Relaxed structures: Pm-3m K3AuO(110) on I-42d CuGaS2(110)

2 cells of K3AuO(110) on 2 of CuGaS2(110), with [1-10] along [1-10]; the film is strained by +2.3% and +0.9% in the plane and −1.3% along its normal. The learned potential PET-MAD placed the film on the substrate, for up to three pairs of terminations. DFT then relaxed up to 6 Å on each side of the interface, with the rest of the substrate held and the rest of the film rigid, and the same atoms of each slab alone.

The interface (12 Au, 24 Cu, 24 Ga, 36 K, 12 O and 48 S atoms), relaxed in r2SCAN+rVV10:
156
Lattice="4.3727 6.0972 0 -8.5019 6.0972 0 0 0 57.6" pbc="T T F"
S -3.189 2.337 6.841
S -5.254 8.434 6.841
S -7.486 5.406 7.165
S -1.048 5.406 7.165
Cu -1.369 3.237 7.694
Ga -5.573 6.471 7.686
Ga 0.864 6.471 7.686
Cu -3.434 9.334 7.694
Cu -6.149 8.968 8.862
Cu 0.289 8.968 8.862
S -4.242 5.25 9.04
S 2.195 5.25 9.04
Ga -2.126 6.092 9.038
Ga 4.312 6.092 9.038
S 0.088 2.283 9.073
S -1.976 8.38 9.073
S -3.174 2.287 10.907
Ga -1.013 3.061 10.917
S -7.455 5.346 10.924
S -1.018 5.346 10.924
Cu -5.294 6.093 10.902
Cu 1.143 6.093 10.902
S -5.239 8.384 10.907
Ga -3.078 9.158 10.917
Cu 0 0 12.793
S 0.029 2.285 12.795
Ga -4.251 3.049 12.793
Ga 2.186 3.049 12.793
S -4.22 5.337 12.791
S 2.218 5.337 12.791
Cu -2.065 6.097 12.793
S -2.035 8.382 12.795
S -3.187 2.288 14.67
Cu -1.032 3.049 14.669
S -1.003 5.334 14.667
Ga -5.283 6.097 14.669
Ga 1.154 6.097 14.669
S -5.252 8.385 14.67
Cu -3.097 9.146 14.669
S -3.067 11.431 14.667
Ga 0 0 16.544
S 0.031 2.288 16.543
Cu -4.251 3.049 16.544
Cu 2.186 3.049 16.544
S -4.221 5.334 16.546
S 2.216 5.334 16.546
Ga -2.065 6.097 16.544
S -2.033 8.385 16.543
Ga -1.032 3.049 18.42
S -7.438 5.337 18.422
S -1.001 5.337 18.422
Cu -5.283 6.097 18.42
Cu 1.154 6.097 18.42
S -5.254 8.382 18.419
S 1.183 8.382 18.419
Ga -3.097 9.146 18.42
Cu 0 0 20.296
S 0.029 2.285 20.298
Ga -4.251 3.049 20.296
Ga 2.186 3.049 20.296
S -4.22 5.337 20.294
S 2.218 5.337 20.294
Cu -2.065 6.097 20.296
S -2.035 8.382 20.298
S -3.187 2.288 22.174
Cu -1.032 3.049 22.172
S -1.003 5.334 22.17
Ga -5.283 6.097 22.172
Ga 1.154 6.097 22.172
S -5.252 8.385 22.174
Cu -3.097 9.146 22.172
S -3.067 11.431 22.17
S 0.032 2.279 24.035
S -4.2 5.317 24.045
Ga -2.056 6.119 24.041
S 2.239 5.326 24.051
Ga -8.469 6.083 24.055
S -2.021 8.4 24.052
Cu -6.305 9.123 24.124
Cu 0.145 9.123 24.104
Ga -1.173 2.98 25.865
S -7.346 5.342 25.912
S -0.997 5.285 25.908
S -5.133 8.31 25.927
Cu -5.113 5.978 26.043
S 1.112 8.276 26.002
Ga -2.955 9.141 26.031
Cu 1.253 5.943 26.062
Ga 1.9 3.499 27.012
Cu -2.551 6.285 27.22
Cu 4.037 6.236 27.297
S 0.058 2.343 27.716
S -2.015 8.344 27.918
S -4.308 5.216 27.998
S 2.175 5.375 28.085
Ga 0.29 9.022 28.115
K -1.468 4.593 29.497
K -5.978 7.307 29.616
O -3.297 2.556 29.659
K -1.087 0.857 30.578
K -1.377 10.089 30.675
O -7.361 5.867 31.156
Au -3.068 6.944 31.435
Au 1.028 3.912 31.479
K -4.222 10.161 32.636
K 0.084 7.033 32.674
K -2.001 4.161 33.074
K -6.345 7.104 33.098
Au -5.1 4.067 34.645
O -0.854 5.722 34.638
Au -1.072 1.173 34.656
K -2.963 7.315 34.726
O -5.099 8.794 34.735
K 1.31 4.231 34.769
K -1.935 4.209 36.494
K -6.186 7.258 36.494
K 0.252 7.258 36.494
K -3.999 10.306 36.494
K -0.902 1.16 38.303
O -3.028 2.685 38.303
K -5.153 4.209 38.303
Au 1.284 4.209 38.303
O -7.279 5.733 38.303
Au -2.967 7.258 38.303
K -1.935 4.209 40.112
K -6.186 7.258 40.112
K 0.252 7.258 40.112
K -3.999 10.306 40.112
Au -0.902 1.16 41.922
Au -5.153 4.209 41.922
K 1.284 4.209 41.922
O -0.842 5.733 41.922
K -2.967 7.258 41.922
O -5.093 8.782 41.922
K -1.935 4.209 43.731
K -6.186 7.258 43.731
K 0.252 7.258 43.731
K -3.999 10.306 43.731
K -0.902 1.16 45.541
O -3.028 2.685 45.541
K -5.153 4.209 45.541
Au 1.284 4.209 45.541
O -7.279 5.733 45.541
Au -2.967 7.258 45.541
K 0.144 7.113 47.133
K -4.107 10.161 47.133
K -2.04 4.072 47.553
K -6.291 7.121 47.553
Au -1.068 0.949 48.974
Au -5.319 3.997 48.974
O -0.801 5.797 49.137
O -5.052 8.845 49.137
K 1.079 3.929 49.159
K -3.172 6.977 49.159
K 0.343 7.399 50.553
K -3.908 10.447 50.553

The strained slab of Pm-3m K3AuO(110) alone (12 Au, 36 K and 12 O atoms), relaxed in r2SCAN+rVV10:
60
Lattice="4.3727 6.0972 0 -8.5019 6.0972 0 0 0 34.56" pbc="T T F"
K -1.733 4.29 6.884
K -5.982 7.34 6.879
K -1.032 0.77 8.19
O -2.887 2.675 8.25
K -5.284 3.821 8.194
O -7.135 5.727 8.247
Au 1.203 3.892 8.442
Au -3.049 6.942 8.443
K 0.226 7.014 9.809
K -4.017 10.075 9.822
K -1.977 3.93 10.282
K -6.222 6.989 10.275
O -0.751 5.64 11.832
O -5.001 8.691 11.834
Au -0.862 0.991 11.882
Au -5.119 4.045 11.881
K 1.379 4.122 11.88
K -2.874 7.168 11.879
K -1.847 4.106 13.655
K -6.098 7.155 13.655
K 0.34 7.155 13.655
K -3.912 10.203 13.655
K -0.815 1.057 15.465
O -2.94 2.582 15.465
K -5.066 4.106 15.465
Au 1.372 4.106 15.465
O -7.191 5.63 15.465
Au -2.879 7.155 15.465
K -1.847 4.106 17.274
K -6.098 7.155 17.274
K 0.34 7.155 17.274
K -3.912 10.203 17.274
Au -0.815 1.057 19.084
Au -5.066 4.106 19.084
K 1.372 4.106 19.084
O -0.754 5.63 19.084
K -2.879 7.155 19.084
O -5.005 8.679 19.084
K -1.847 4.106 20.893
K -6.098 7.155 20.893
K 0.34 7.155 20.893
K -3.912 10.203 20.893
K -0.815 1.057 22.703
O -2.94 2.582 22.703
K -5.066 4.106 22.703
Au 1.372 4.106 22.703
O -7.191 5.63 22.703
Au -2.879 7.155 22.703
K 0.232 7.01 24.295
K -4.019 10.058 24.295
K -1.952 3.969 24.715
K -6.203 7.018 24.715
Au -0.98 0.846 26.136
Au -5.231 3.894 26.136
K 1.167 3.826 26.321
O -0.713 5.694 26.299
K -3.084 6.874 26.321
O -4.964 8.742 26.299
K 0.431 7.296 27.715
K -3.82 10.344 27.715
